Relaxed structures: P63/mmc CaIn2P2(0001) on F-43m InP(111)B

4 cells of CaIn2P2(0001) on 4 of InP(111)B, with [1-210] along [10-1]; the film is strained by +3.1% and +3.1% in the plane and −1.8% along its normal. The learned potential PET-MAD placed the film on the substrate, for up to three pairs of terminations. DFT then relaxed up to 6 Å on each side of the interface, with the rest of the substrate held and the rest of the film rigid, and the same atoms of each slab alone.

The interface (12 Ca, 52 In and 52 P atoms), relaxed in r2SCAN+rVV10:
116
Lattice="8.3241 0 0 -4.162 7.2089 0 0 0 61.44" pbc="T T F"
P -2.079 6.01 6.688
In -2.077 3.839 8.257
In -3.952 7.098 8.263
In -0.203 7.091 8.264
P 6.247 1.202 8.846
In 2.088 3.614 9.147
P 2.087 1.191 9.437
P -0.014 4.817 9.437
P 4.189 4.822 9.438
In 6.242 1.203 11.626
In 2.081 1.203 11.963
In 0.002 4.806 11.962
In 4.161 4.806 11.963
P 0 2.403 12.723
P 4.162 2.403 12.723
P -2.081 6.007 12.723
P 2.081 6.007 12.723
In 0 2.403 15.271
In 4.162 2.403 15.271
In -2.081 6.007 15.271
In 2.081 6.007 15.271
P 0 0 16.121
P 4.162 0 16.121
P -2.081 3.604 16.121
P 2.081 3.604 16.121
In 0 0 18.67
In 4.162 0 18.67
In -2.081 3.604 18.67
In 2.081 3.604 18.67
P 2.081 1.202 19.519
P 6.243 1.202 19.519
P 0 4.806 19.519
P 4.162 4.806 19.519
In 2.081 1.202 22.068
In 6.243 1.202 22.068
In 0 4.806 22.068
In 4.162 4.806 22.068
P 0 2.403 22.918
P 4.162 2.403 22.918
P -2.081 6.007 22.918
P 2.081 6.007 22.918
In -0.02 2.427 25.453
In 4.136 2.416 25.513
In -2.084 6.009 25.451
In 2.051 6.013 25.453
P 8.309 0.009 26.246
P -2.078 3.627 26.347
P 2.032 3.633 26.373
P -0.017 7.193 26.35
In 8.264 0.037 28.772
In -1.939 3.734 28.911
In 2.004 3.651 28.944
In -0.038 7.024 28.916
P 2.057 1.183 29.57
P 6.169 1.249 29.554
P 4.168 4.84 29.571
In 0.069 4.777 31.3
In 6.261 1.202 32.043
In 2.052 1.176 32.056
In 4.179 4.857 32.057
P -1.939 5.935 32.926
P -0.003 2.492 32.953
P 2.012 5.981 32.954
P 4.157 2.415 33.056
Ca 0.011 0.004 34.732
Ca -2.05 3.622 34.767
Ca 2.057 3.629 34.763
Ca 0.009 7.188 34.767
P 2.086 1.209 36.501
P 6.248 1.209 36.501
P 0.005 4.813 36.501
P 4.167 4.813 36.501
In 0.005 2.41 37.634
In 4.167 2.41 37.634
In -2.076 6.015 37.634
In 2.086 6.015 37.634
In 0.006 2.41 40.416
In 4.168 2.41 40.416
In -2.075 6.015 40.416
In 2.087 6.015 40.416
P 2.087 1.209 41.548
P 6.249 1.209 41.548
P 0.006 4.813 41.548
P 4.168 4.813 41.548
Ca 0.006 0.008 43.3
Ca 4.168 0.008 43.3
Ca -2.075 3.612 43.3
Ca 2.087 3.612 43.3
P 0.006 2.41 45.052
P 4.168 2.41 45.052
P -2.075 6.014 45.052
P 2.087 6.014 45.052
In 2.087 1.208 46.185
In 6.249 1.208 46.185
In 0.006 4.813 46.185
In 4.168 4.813 46.185
In 2.086 1.209 48.967
In 6.248 1.209 48.967
In 0.005 4.813 48.967
In 4.167 4.813 48.967
P 0.005 2.41 50.099
P 4.167 2.41 50.099
P -2.076 6.015 50.099
P 2.086 6.015 50.099
Ca 0.003 0.011 51.866
Ca 4.165 0.011 51.866
Ca -2.078 3.616 51.866
Ca 2.084 3.616 51.866
P 2.083 1.212 53.558
P 6.245 1.212 53.558
P 0.002 4.816 53.558
P 4.164 4.816 53.558
In 0.006 2.41 54.776
In 4.168 2.41 54.776
In -2.075 6.015 54.776
In 2.087 6.015 54.776

The strained slab of P63/mmc CaIn2P2(0001) alone (12 Ca, 24 In and 24 P atoms), relaxed in r2SCAN+rVV10:
60
Lattice="8.3241 0 0 -4.162 7.2089 0 0 0 38.4" pbc="T T F"
In 6.389 1.13 7.415
In 0.146 4.734 7.415
In 2.028 1.246 8.564
In 4.109 4.851 8.564
P 4.256 2.362 9.029
P -1.986 5.966 9.027
P -0.031 2.434 9.168
P 2.05 6.038 9.167
Ca 8.238 0.063 10.933
Ca -2.014 3.579 10.886
Ca 1.995 3.667 10.932
Ca 0.067 7.183 10.886
P 2.07 1.221 12.666
P 6.232 1.221 12.666
P -0.011 4.825 12.666
P 4.152 4.825 12.666
In -0.011 2.422 13.799
In 4.152 2.422 13.799
In -2.091 6.027 13.799
In 2.071 6.027 13.799
In -0.01 2.422 16.581
In 4.152 2.422 16.581
In -2.091 6.027 16.581
In 2.071 6.027 16.581
P 2.072 1.22 17.713
P 6.234 1.22 17.713
P -0.009 4.825 17.713
P 4.153 4.825 17.713
Ca -0.009 0.02 19.465
Ca 4.153 0.02 19.465
Ca -2.09 3.624 19.465
Ca 2.072 3.624 19.465
P -0.009 2.422 21.217
P 4.153 2.422 21.217
P -2.09 6.026 21.217
P 2.072 6.026 21.217
In 2.072 1.22 22.35
In 6.234 1.22 22.35
In -0.009 4.825 22.35
In 4.153 4.825 22.35
In 2.071 1.22 25.132
In 6.233 1.22 25.132
In -0.01 4.825 25.132
In 4.152 4.825 25.132
P -0.01 2.422 26.264
P 4.152 2.422 26.264
P -2.091 6.026 26.264
P 2.071 6.026 26.264
Ca -0.012 0.023 28.031
Ca 4.15 0.023 28.031
Ca -2.093 3.627 28.031
Ca 2.069 3.627 28.031
P 2.068 1.224 29.723
P 6.23 1.224 29.723
P -0.013 4.828 29.723
P 4.149 4.828 29.723
In -0.009 2.422 30.941
In 4.153 2.422 30.941
In -2.09 6.026 30.941
In 2.072 6.026 30.941
